Relaxed crystal structures

Sr2Zr7O16 (R-3), relaxed in r2SCAN:
{"group": "R-3", "cell": {"a": 6.417, "c": 26.833}, "sites": [["Sr", "6c", 0, 0, 0.3335], ["Zr", "3a", 0, 0, 0], ["Zr", "18f", 0.0015, 0.3715, 0.885], ["O", "6c", 0, 0, 0.2367], ["O", "6c", 0, 0, 0.4283], ["O", "18f", 0.0057, 0.2802, 0.9577], ["O", "18f", 0.0135, 0.2898, 0.1367]]}
